Relaxed crystal structures

In4WO5 (P-3m1), relaxed in r2SCAN:
{"group": "P-3m1", "cell": {"a": 3.562, "c": 13.313}, "sites": [["In", "2d", "1/3", "2/3", 0.2173], ["In", "2d", "1/3", "2/3", 0.603], ["W", "1a", 0, 0, 0], ["O", "1b", 0, 0, 0.5], ["O", "2c", 0, 0, 0.1574], ["O", "2d", "1/3", "2/3", 1.0406]]}

In4WO5 (I-4), relaxed in r2SCAN:
{"group": "I-4", "cell": {"a": 8.979, "c": 4.895}, "sites": [["W", "2a", 0, 0, 0], ["O", "2d", 0, 0.5, 0.75], ["O", "8g", 0.1645, 0.0051, 0.2044], ["In", "8g", 0.3369, 0.1199, 0.5127]]}

In4WO5 (I4), relaxed in r2SCAN:
{"group": "I4", "cell": {"a": 8.973, "c": 4.128}, "sites": [["W", "2a", 0, 0, 0.96], ["O", "2a", 0, 0, 0.388], ["O", "8c", 0.1451, 0.154, -0.1155], ["In", "8c", 0.3948, 0.1683, 0.0046]]}

In4WO5 (P2/c), relaxed in r2SCAN:
{"group": "P2/c", "cell": {"a": 44.014, "b": 5.528, "c": 5.301, "beta": 89.8}, "sites": [["In", "2e", 0, 0.182, 0.25], ["W", "4g", 0.0562, 0.679, 0.2598], ["In", "4g", 0.1188, 0.2283, 0.1745], ["In", "4g", 0.1637, 0.7274, 0.1742], ["W", "4g", 0.2269, 0.182, 0.259], ["O", "4g", 0.026, 0.8733, 0.406], ["O", "4g", 0.0326, 0.3891, 0.458], ["O", "4g", 0.0771, 0.397, 0.0844], ["O", "4g", 0.0846, 0.887, 0.1761], ["O", "4g", 0.1433, 0.9957, 0.4203], ["O", "4g", 0.1389, 0.4956, 0.4204], ["O", "4g", 0.1979, 0.3823, 0.1634], ["O", "4g", 0.2049, 0.8909, 0.0761], ["O", "4g", 0.2492, 0.8936, 0.4567], ["O", "4g", 0.256, 0.376, 0.3799], ["In", "4g", 0.2877, 0.7015, 0.2495], ["In", "4g", 0.3367, 0.1847, 0.2394], ["In", "4g", 0.3778, 0.6826, 0.2423], ["In", "4g", 0.4186, 0.1844, 0.2447], ["In", "4g", 0.4584, 0.684, 0.2469], ["In", "2f", 0.5, 0.1846, 0.25]]}

In4WO5 (P-1), relaxed in r2SCAN:
{"group": "P-1", "cell": {"a": 43.358, "b": 5.627, "c": 5.313, "alpha": 89.5, "beta": 83.1, "gamma": 89.3}, "sites": [["In", "2i", -0.0007, 0.155, 0.2383], ["W", "2i", 0.0585, 0.6406, 0.2663], ["W", "2i", 0.0539, 0.3731, 0.6984], ["In", "2i", 0.1121, 0.1789, 0.2145], ["In", "2i", 0.1126, 0.8468, 0.7308], ["W", "2i", 0.1691, 0.6797, 0.17], ["W", "2i", 0.1697, 0.3277, 0.6661], ["In", "2i", 0.2352, 0.2615, 0.0119], ["In", "2i", 0.2337, 0.7841, 0.5133], ["O", "2i", 0.0283, 0.86, 0.3847], ["O", "2i", 0.0262, 0.1388, 0.8776], ["O", "2i", 0.029, 0.3754, 0.4181], ["O", "2i", 0.0343, 0.6148, 0.9163], ["O", "2i", 0.0789, 0.401, 0.0489], ["O", "2i", 0.0839, 0.632, 0.5444], ["O", "2i", 0.0861, 0.8783, 0.0922], ["O", "2i", 0.0845, 0.1527, 0.5858], ["O", "2i", 0.1399, 0.8764, 0.3493], ["O", "2i", 0.1385, 0.1401, 0.8489], ["O", "2i", 0.1452, 0.3896, 0.3881], ["O", "2i", 0.1458, 0.62, 0.8895], ["O", "2i", 0.1908, 0.3972, -0.0235], ["O", "2i", 0.1916, 0.5996, 0.4625], ["O", "2i", 0.1976, 0.879, 0.0505], ["O", "2i", 0.1976, 0.1133, 0.5596], ["O", "2i", 0.2573, 1.0189, 0.2402], ["O", "2i", 0.2572, 0.0211, 0.739], ["O", "2i", 0.2559, 0.5197, 0.238], ["O", "2i", 0.2558, 0.5237, 0.7366], ["In", "2i", 0.2805, 0.7622, -0.0348], ["In", "2i", 0.2806, 0.2757, 0.4654], ["In", "2i", 0.3453, 0.1855, 0.403], ["In", "2i", 0.3452, 0.8401, 0.9031], ["In", "2i", 0.3779, 0.69, 0.3712], ["In", "2i", 0.3778, 0.3302, 0.8709], ["In", "2i", 0.4192, 0.1855, 0.3304], ["In", "2i", 0.4191, 0.828, 0.8303], ["In", "2i", 0.4557, 0.6784, 0.2941], ["In", "2i", 0.4557, 0.329, 0.7943], ["In", "2i", 0.5, 0.1733, 0.2498]]}

In4WO5 (P4/nmm), relaxed in r2SCAN:
{"group": "P4/nmm", "origin": 1, "cell": {"a": 3.847, "c": 95.701}, "sites": [["O", "2a", 0, 0, 0], ["In", "2c", 0, 0.5, 0.0107], ["In", "2c", 0, 0.5, 0.0396], ["O", "4f", 0, 0, 0.0503], ["In", "2c", 0.5, 0, 0.0609], ["In", "2c", 0.5, 0, 0.0899], ["O", "4f", 0, 0, 0.1008], ["In", "2c", 0, 0.5, 0.1112], ["In", "2c", 0, 0.5, 0.1404], ["O", "4f", 0, 0, 0.1514], ["In", "2c", 0.5, 0, 0.1611], ["O", "2c", 0.5, 0, 0.182], ["W", "2c", 0.5, 0, 0.2012], ["O", "4f", 0, 0, 0.2021], ["O", "2c", 0.5, 0, 0.2221], ["W", "2c", 0.5, 0, 0.241], ["O", "4f", 0, 0, 0.2423], ["O", "2c", 0.5, 0, 0.2623], ["In", "2c", 0, 0.5, 0.2629], ["W", "2c", 0.5, 0, 0.2854], ["O", "4f", 0, 0, 0.283], ["O", "2c", 0.5, 0, 0.3036], ["W", "2c", 0.5, 0, 0.3265], ["O", "4f", 0, 0, 0.3246], ["O", "2c", 0.5, 0, 0.3449], ["In", "2c", 0, 0.5, 0.3585], ["In", "2c", 0.5, 0, 0.3806], ["In", "2c", 0, 0.5, 0.3984], ["In", "2c", 0.5, 0, 0.4163], ["In", "2c", 0, 0.5, 0.4341], ["In", "2c", 0.5, 0, 0.4531], ["In", "2c", 0, 0.5, 0.4722], ["In", "2c", 0.5, 0, 0.4909]]}

In4WO5 (P21/c), relaxed in r2SCAN:
{"group": "P2_1/c", "cell": {"a": 44.461, "b": 5.579, "c": 5.274, "beta": 92.14}, "sites": [["In", "4e", 0.0311, 0.9916, 0.0093], ["O", "4e", 0.0551, 0.7472, 0.2647], ["O", "4e", 0.0527, 0.2478, 0.2675], ["In", "4e", 0.0764, 0.4846, 0.0271], ["O", "4e", 0.1098, 0.1344, 0.0285], ["O", "4e", 0.1174, 0.6474, 0.9431], ["W", "4e", 0.1381, 0.9297, 0.1206], ["O", "4e", 0.1617, 0.6417, 0.3267], ["O", "4e", 0.1681, 0.1261, 0.2763], ["In", "4e", 0.1932, 0.4329, 0.1281], ["O", "4e", 0.22, 0.1213, 0.9837], ["O", "4e", 0.225, 0.6386, 0.9314], ["W", "4e", 0.2492, 0.9257, 0.1317], ["O", "4e", 0.2708, 0.6531, 0.3369], ["O", "4e", 0.2751, 0.135, 0.2505], ["In", "4e", 0.3148, 0.4387, 0.2009], ["In", "4e", 0.3586, 0.9309, 0.205], ["In", "4e", 0.3996, 0.4285, 0.2157], ["In", "4e", 0.4393, 0.9316, 0.2273], ["In", "4e", 0.4796, 0.4327, 0.2427]]}

In2WO6 (P42/mnm), relaxed in r2SCAN:
{"group": "P4_2/mnm", "cell": {"a": 4.818, "c": 9.562}, "sites": [["W", "2a", 0, 0, 0], ["In", "4e", 0, 0, 0.3354], ["O", "4f", 0.2829, 0.2829, 0], ["O", "8j", 0.3117, 0.3117, 0.3505]]}

In4WO5 (P-1), relaxed in r2SCAN:
{"group": "P-1", "cell": {"a": 8.814, "b": 5.678, "c": 9.521, "alpha": 107.67, "beta": 116.12, "gamma": 58.52}, "sites": [["W", "2i", 0.1419, 1.0248, -0.0545], ["O", "2i", 0.05, 0.1311, 0.1225], ["O", "2i", 0.3467, 0.6495, 0.0559], ["O", "2i", 0.7895, 0.1914, 0.2245], ["O", "2i", 0.042, 0.6698, 0.1572], ["O", "2i", 0.6727, 0.8619, -0.0487], ["In", "2i", 0.3563, 0.4924, 0.2427], ["In", "2i", 0.7628, 0.0884, 0.4299], ["In", "2i", 0.0663, 0.4128, 0.3426], ["In", "2i", 0.6178, 0.6823, 0.1478]]}

In4WO5 (P21/c), relaxed in r2SCAN:
{"group": "P2_1/c", "cell": {"a": 47.607, "b": 5.196, "c": 5.486, "beta": 101.07}, "sites": [["O", "4e", -0.0075, 0.743, 0.4837], ["In", "4e", -0.0214, 0.4614, 0.2072], ["O", "4e", 0.0479, 0.6514, 0.1638], ["W", "4e", 0.0828, 0.4946, 0.2761], ["O", "4e", 0.0932, 0.6862, 0.5395], ["O", "4e", 0.0712, 0.2041, 0.4099], ["O", "4e", 0.1202, 0.3974, 0.2324], ["W", "4e", 0.1582, 0.5029, 0.2124], ["O", "4e", 0.1482, 0.788, 0.4562], ["O", "4e", 0.169, 0.2703, 0.5499], ["O", "4e", 0.1945, 0.6496, 0.311], ["In", "4e", 0.2222, 0.5422, 0.0322], ["O", "4e", 0.25, 0.7501, 0.3214], ["O", "4e", 0.238, 0.2441, 0.3065], ["In", "4e", 0.2658, 0.0323, 0.0995], ["In", "4e", 0.3257, 0.9318, 0.1893], ["In", "4e", 0.3594, 0.4289, 0.2343], ["In", "4e", 0.4003, 0.9124, 0.2266], ["In", "4e", 0.4397, 0.4084, 0.2217], ["In", "4e", 0.4805, 0.9099, 0.2303]]}

In2WO5 (P21/c), relaxed in r2SCAN:
{"group": "P2_1/c", "cell": {"a": 15.252, "b": 5.568, "c": 5.296, "beta": 86.51}, "sites": [["In", "4e", 0.0645, 0.4784, 0.242], ["O", "4e", 0.0057, 0.7495, 0.4958], ["O", "4e", 0.1648, 0.1302, 0.2225], ["O", "4e", 0.1845, 0.6406, 0.1332], ["W", "4e", 0.2481, 0.9322, 0.3064], ["O", "4e", 0.3132, 0.6477, 0.4954], ["O", "4e", 0.3321, 0.1271, 0.4099], ["In", "4e", 0.4224, 0.4557, 0.263]]}

In4WO5 (P21/c), relaxed in r2SCAN:
{"group": "P2_1/c", "cell": {"a": 45.358, "b": 5.538, "c": 5.273, "beta": 87.76}, "sites": [["In", "4e", 0.0262, 0.5426, 0.7413], ["O", "4e", 0.0567, 0.8708, 0.5979], ["O", "4e", 0.063, 0.3519, 0.5143], ["W", "4e", 0.0849, 0.0666, 0.7072], ["O", "4e", 0.1063, 0.3594, 0.8841], ["O", "4e", 0.113, 0.8685, 0.798], ["In", "4e", 0.1467, 0.5216, 0.7796], ["O", "4e", 0.1665, 0.2504, 0.5295], ["O", "4e", 0.1705, 0.7498, 0.5221], ["In", "4e", 0.1904, 0.4784, 0.2718], ["O", "4e", 0.2242, 0.134, 0.2574], ["O", "4e", 0.2306, 0.6424, 0.1675], ["W", "4e", 0.2521, 0.9327, 0.3443], ["O", "4e", 0.2738, 0.643, 0.5346], ["O", "4e", 0.2804, 0.125, 0.4595], ["In", "4e", 0.311, 0.451, 0.3166], ["In", "4e", 0.3596, 0.9359, 0.2921], ["In", "4e", 0.3991, 0.4326, 0.2803], ["In", "4e", 0.4401, 0.935, 0.2685], ["In", "4e", 0.4792, 0.4366, 0.2561]]}

In4WO5 (P21), relaxed in r2SCAN:
{"group": "P2_1", "cell": {"a": 11.798, "b": 4.995, "c": 5.709, "beta": 87.26}, "sites": [["W", "2a", 0.1063, 0, 0.0743], ["O", "2a", 0.9924, 0.3297, 0.1121], ["O", "2a", 0.2071, 0.2265, 0.3047], ["O", "2a", 0.2165, 0.7545, 0.0676], ["O", "2a", 0.033, 0.8883, 0.3569], ["O", "2a", 0.1813, 0.222, 0.8382], ["In", "2a", 0.1314, 0.529, 0.5505], ["In", "2a", 0.2835, -0.0462, 0.5657], ["In", "2a", 0.504, 0.7068, 0.3278], ["In", "2a", 0.336, 0.4133, 0.0593]]}

In2WO5 (P21), relaxed in r2SCAN:
{"group": "P2_1", "cell": {"a": 7.571, "b": 4.897, "c": 5.767, "beta": 103.75}, "sites": [["W", "2a", 0.1738, 0, 0.1448], ["O", "2a", 0.9805, 0.3135, 0.1015], ["O", "2a", 0.3187, 0.2245, 0.4291], ["O", "2a", 0.3502, 0.7487, 0.2049], ["O", "2a", 0.0523, 0.8656, 0.3733], ["O", "2a", 0.2978, 0.2175, 0.9545], ["In", "2a", 0.2063, 0.5187, 0.6383], ["In", "2a", 0.4632, 0.9212, 0.7303]]}

In2WO5 (P21/c), relaxed in r2SCAN:
{"group": "P2_1/c", "cell": {"a": 5.766, "b": 5.014, "c": 14.945, "beta": 82.22}, "sites": [["W", "4e", 0.0684, 0.5976, 0.832], ["O", "4e", 0.1068, 0.9324, 0.7442], ["O", "4e", 0.2741, 0.8216, 0.9104], ["O", "4e", 0.0494, 0.3481, 0.9173], ["O", "4e", 0.3554, 0.4945, 0.7716], ["O", "4e", 0.8133, 0.8133, 0.8983], ["In", "4e", 0.5376, 0.1113, 0.8621], ["In", "2a", 0, 0, 0], ["In", "2d", 0.5, 0.5, 0]]}

In4WO5 (P21), relaxed in r2SCAN:
{"group": "P2_1", "cell": {"a": 45.751, "b": 4.908, "c": 5.754, "beta": 88.01}, "sites": [["W", "2a", 0.1082, 0.0029, 0.9037], ["W", "2a", 0.0525, 0.5028, 0.7382], ["W", "2a", 0.2688, 0.003, 0.5459], ["W", "2a", 0.2133, 0.5, 0.3793], ["O", "2a", 0.0775, 0.319, 0.9292], ["O", "2a", 0.1318, 0.2258, 0.1357], ["O", "2a", 0.1364, 0.7501, 0.9004], ["O", "2a", 0.0887, 0.8706, 0.1762], ["O", "2a", 0.1284, 0.2185, 0.6679], ["O", "2a", 0.0832, 0.819, 0.7128], ["O", "2a", 0.029, 0.7262, 0.506], ["O", "2a", 0.0243, 0.2501, 0.7416], ["O", "2a", 0.072, 0.3703, 0.4657], ["O", "2a", 0.0323, 0.7186, 0.9741], ["O", "2a", 0.238, 0.3201, 0.5753], ["O", "2a", 0.2932, 0.2321, 0.7808], ["O", "2a", 0.298, 0.7617, 0.548], ["O", "2a", 0.2496, 0.8741, 0.8207], ["O", "2a", 0.2884, 0.2254, 0.3121], ["O", "2a", 0.2443, 0.8176, 0.3561], ["O", "2a", 0.1898, 0.7264, 0.1478], ["O", "2a", 0.185, 0.2491, 0.3832], ["O", "2a", 0.2331, 0.3724, 0.1094], ["O", "2a", 0.193, 0.7196, 0.6151], ["In", "2a", 0.1137, 0.5197, 0.3847], ["In", "2a", 0.1549, 0.9222, 0.3864], ["In", "2a", 0.047, 0.0205, 0.2571], ["In", "2a", 0.0059, 0.4243, 0.2556], ["In", "2a", 0.2746, 0.5385, 0.0246], ["In", "2a", 0.3157, 0.9614, 0.0366], ["In", "2a", 0.2075, 0.0204, 0.8963], ["In", "2a", 0.1666, 0.4248, 0.8972], ["In", "2a", 0.3272, 0.4061, 0.5348], ["In", "2a", 0.3762, 0.6887, 0.8042], ["In", "2a", 0.3726, 0.2021, 0.1622], ["In", "2a", 0.4093, 0.7063, 0.3091], ["In", "2a", 0.4175, 0.1903, 0.6862], ["In", "2a", 0.4558, 0.694, 0.9076], ["In", "2a", 0.4598, 0.1966, 0.2536], ["In", "2a", 0.507, 0.6955, 0.2882]]}

In4WO5 (C2/m), relaxed in r2SCAN:
{"group": "C2/m", "cell": {"a": 25.815, "b": 5.477, "c": 5.433, "beta": 91.33}, "sites": [["In", "4i", 0.0377, 0, 0.2511], ["In", "4i", 0.1374, 0, 0.7486], ["In", "4i", 0.2425, 0, 0.9622], ["In", "4i", 0.462, 0, 0.2438], ["W", "4i", 0.3845, 0, 0.7354], ["O", "4i", 0.3169, 0, 0.7156], ["O", "8j", 0.0922, 0.2644, 0.499], ["O", "8j", 0.0942, 0.2641, 0.026]]}

In4WO5 (P21/c), relaxed in r2SCAN+rVV10:
{"group": "P2_1/c", "cell": {"a": 44.396, "b": 5.515, "c": 5.225, "beta": 88.22}, "sites": [["In", "4e", 0.0226, 0.5448, 0.7461], ["O", "4e", 0.054, 0.8661, 0.5974], ["O", "4e", 0.0592, 0.3518, 0.5198], ["W", "4e", 0.0823, 0.065, 0.7151], ["O", "4e", 0.1037, 0.3605, 0.8904], ["O", "4e", 0.111, 0.8692, 0.8149], ["In", "4e", 0.1448, 0.5224, 0.7772], ["O", "4e", 0.1647, 0.249, 0.5288], ["O", "4e", 0.1695, 0.7505, 0.5231], ["In", "4e", 0.1897, 0.477, 0.2751], ["O", "4e", 0.2231, 0.1317, 0.2355], ["O", "4e", 0.2303, 0.64, 0.1575], ["W", "4e", 0.2519, 0.9343, 0.3326], ["O", "4e", 0.2745, 0.6448, 0.5249], ["O", "4e", 0.2804, 0.1309, 0.4525], ["In", "4e", 0.3122, 0.452, 0.3065], ["In", "4e", 0.358, 0.944, 0.2892], ["In", "4e", 0.3988, 0.4404, 0.2788], ["In", "4e", 0.44, 0.9395, 0.2677], ["In", "4e", 0.4796, 0.4402, 0.2558]]}

In4WO5 (P21/c), relaxed in r2SCAN:
{"group": "P2_1/c", "cell": {"a": 34.649, "b": 5.181, "c": 7.654, "beta": 93.28}, "sites": [["In", "4e", 0.0139, 0.0922, 0.2302], ["In", "4e", 0.1278, 0.2391, 0.2983], ["In", "4e", 0.1962, 0.7409, 0.4424], ["In", "4e", 0.3067, 0.7539, 0.3616], ["In", "4e", 0.3674, 0.5781, 0.1307], ["In", "4e", 0.3969, 0.0948, 0.2844], ["In", "4e", 0.4405, 0.6059, 0.4637], ["In", "4e", 0.4851, 0.1118, 0.3237], ["W", "4e", 0.0905, 0.7379, 0.0123], ["W", "4e", 0.2337, 0.2374, 0.7285], ["O", "4e", 0.0442, 0.6049, 0.5158], ["O", "4e", 0.0729, 0.0368, 0.3723], ["O", "4e", 0.0938, 0.59, 0.2291], ["O", "4e", 0.1196, 0.0478, 0.0485], ["O", "4e", 0.1421, 0.5916, 0.9491], ["O", "4e", 0.1821, 0.0929, 0.7944], ["O", "4e", 0.2041, 0.5433, 0.6903], ["O", "4e", 0.2307, 0.0946, 0.5103], ["O", "4e", 0.2501, 0.5576, 0.359], ["O", "4e", 0.2797, 0.1078, 0.2405]]}

In2WO5 (P21/c), relaxed in r2SCAN:
{"group": "P2_1/c", "cell": {"a": 11.204, "b": 5.245, "c": 7.637, "beta": 83.9}, "sites": [["In", "4e", 0.0399, 0.0829, 0.2214], ["In", "4e", 0.3926, 0.2373, 0.2063], ["W", "4e", 0.2802, 0.7384, 0.9455], ["O", "4e", 0.1361, 0.6065, 0.4826], ["O", "4e", 0.2246, 0.0337, 0.3192], ["O", "4e", 0.2898, 0.5903, 0.1597], ["O", "4e", 0.3691, 0.0475, 0.9607], ["O", "4e", 0.4393, 0.5943, 0.8424]]}

In3W2O10 (I222), relaxed in r2SCAN:
{"group": "I222", "cell": {"a": 4.784, "b": 5.208, "c": 31.239}, "sites": [["In", "4i", 0, 0, 0.0445], ["In", "4i", 0, 0, 0.2375], ["In", "4j", 0, 0.5, 0.358], ["W", "4i", 0, 0, 0.4228], ["W", "4j", 0, 0.5, 0.1728], ["O", "8k", 0.211, 0.309, 0.4113], ["O", "8k", 0.2173, 0.199, 0.8185], ["O", "8k", 0.2192, 0.3343, 0.2194], ["O", "8k", 0.2426, 0.1417, 0.5426], ["O", "8k", 0.2465, 0.1399, 0.6328]]}

In4WO5 (P21/c), relaxed in r2SCAN+rVV10:
{"group": "P2_1/c", "cell": {"a": 34.446, "b": 5.161, "c": 7.579, "beta": 93.14}, "sites": [["In", "4e", 0.0139, 0.109, 0.2275], ["In", "4e", 0.1281, 0.2418, 0.2966], ["In", "4e", 0.1962, 0.7429, 0.4449], ["In", "4e", 0.3072, 0.7548, 0.3712], ["In", "4e", 0.3679, 0.578, 0.1391], ["In", "4e", 0.3965, 0.0948, 0.291], ["In", "4e", 0.4404, 0.604, 0.4668], ["In", "4e", 0.4848, 0.1139, 0.3232], ["W", "4e", 0.09, 0.7377, 0.0104], ["W", "4e", 0.2346, 0.2379, 0.7307], ["O", "4e", 0.0435, 0.6027, 0.515], ["O", "4e", 0.0725, 0.0407, 0.3727], ["O", "4e", 0.0933, 0.5921, 0.2313], ["O", "4e", 0.1197, 0.0469, 0.0482], ["O", "4e", 0.142, 0.5878, 0.951], ["O", "4e", 0.1825, 0.0898, 0.7935], ["O", "4e", 0.2044, 0.5429, 0.6918], ["O", "4e", 0.2317, 0.0947, 0.5097], ["O", "4e", 0.2507, 0.5585, 0.3616], ["O", "4e", 0.2809, 0.1068, 0.2405]]}
